Relaxed structures: R-3m MgCN2(01-12) on P42/mnm GeO2(101)

4 cells of MgCN2(01-12) on 3 of GeO2(101), with [01-1-1] along [10-1]; the film is strained by +3.8% and +1.8% in the plane and −2.7% along its normal. The learned potential PET-MAD placed the film on the substrate, for up to three pairs of terminations. DFT then relaxed up to 6 Å on each side of the interface, with the rest of the substrate held and the rest of the film rigid, and the same atoms of each slab alone.

The strained slab of R-3m MgCN2(01-12) alone (28 C, 28 Mg and 56 N atoms), relaxed in r2SCAN+rVV10:
112
Lattice="0 5.2558 0 -13.1987 0 0 0 0 28.8" pbc="T T F"
N -12.511 2.614 6.556
N -9.211 2.614 6.556
N -5.911 2.614 6.556
N -2.612 2.614 6.556
C -12.511 1.416 6.772
C -9.211 1.416 6.773
C -5.911 1.416 6.773
C -2.612 1.416 6.773
Mg -10.861 3.984 6.904
Mg -7.561 3.984 6.904
Mg -4.261 3.984 6.904
Mg -0.962 3.984 6.904
N -12.51 0.2 7.032
N -9.211 0.2 7.032
N -5.911 0.2 7.032
N -2.611 0.2 7.032
N -10.86 3.88 9.033
N -7.561 3.88 9.033
N -4.261 3.88 9.033
N -0.961 3.88 9.033
Mg -12.51 0.071 9.299
Mg -9.21 0.071 9.299
Mg -5.911 0.071 9.299
Mg -2.611 0.071 9.299
C -10.86 2.695 9.347
C -7.56 2.695 9.347
C -4.261 2.695 9.347
C -0.961 2.695 9.347
N -10.86 1.51 9.659
N -7.56 1.51 9.659
N -4.261 1.51 9.659
N -0.961 1.51 9.659
N -12.509 5.082 11.463
N -9.209 5.082 11.463
N -5.91 5.082 11.463
N -2.61 5.082 11.463
Mg -10.86 1.289 11.862
Mg -7.56 1.289 11.862
Mg -4.261 1.289 11.862
Mg -0.961 1.289 11.862
C -12.509 3.917 11.862
C -9.209 3.917 11.862
C -5.909 3.917 11.862
C -2.61 3.917 11.862
N -12.509 2.752 12.26
N -9.21 2.752 12.26
N -5.91 2.752 12.26
N -2.61 2.752 12.26
N -10.859 0.904 14.002
N -7.559 0.904 14.002
N -4.26 0.904 14.002
N -0.96 0.904 14.002
Mg -12.51 2.367 14.402
Mg -9.21 2.367 14.402
Mg -5.91 2.367 14.402
Mg -2.611 2.367 14.402
C -10.859 4.995 14.401
C -7.559 4.995 14.401
C -4.26 4.995 14.401
C -0.96 4.995 14.401
N -10.86 3.829 14.8
N -7.56 3.829 14.8
N -4.26 3.829 14.8
N -0.961 3.829 14.8
N -12.509 1.981 16.542
N -9.209 1.981 16.542
N -5.91 1.981 16.542
N -2.61 1.981 16.542
C -12.509 0.816 16.941
C -9.209 0.816 16.941
C -5.909 0.816 16.941
C -2.61 0.816 16.941
Mg -10.86 3.444 16.941
Mg -7.56 3.444 16.941
Mg -4.261 3.444 16.941
Mg -0.961 3.444 16.941
N -12.509 4.907 17.339
N -9.21 4.907 17.339
N -5.91 4.907 17.339
N -2.61 4.907 17.339
N -10.86 3.206 19.131
N -7.56 3.206 19.131
N -4.261 3.206 19.131
N -0.961 3.206 19.131
C -10.86 2.025 19.454
C -7.56 2.025 19.454
C -4.261 2.025 19.454
C -0.961 2.025 19.454
Mg -12.512 4.65 19.508
Mg -9.212 4.65 19.508
Mg -5.912 4.65 19.508
Mg -2.613 4.65 19.508
N -10.861 0.845 19.769
N -7.562 0.845 19.769
N -4.262 0.845 19.769
N -0.962 0.845 19.769
N -12.511 4.511 21.759
N -9.211 4.511 21.759
N -5.911 4.511 21.759
N -2.612 4.511 21.759
Mg -10.863 0.732 21.914
Mg -7.563 0.732 21.914
Mg -4.264 0.732 21.914
Mg -0.964 0.732 21.914
C -12.512 3.297 22.024
C -9.212 3.297 22.024
C -5.912 3.297 22.024
C -2.613 3.297 22.024
N -12.513 2.103 22.238
N -9.213 2.103 22.238
N -5.914 2.103 22.238
N -2.614 2.103 22.238
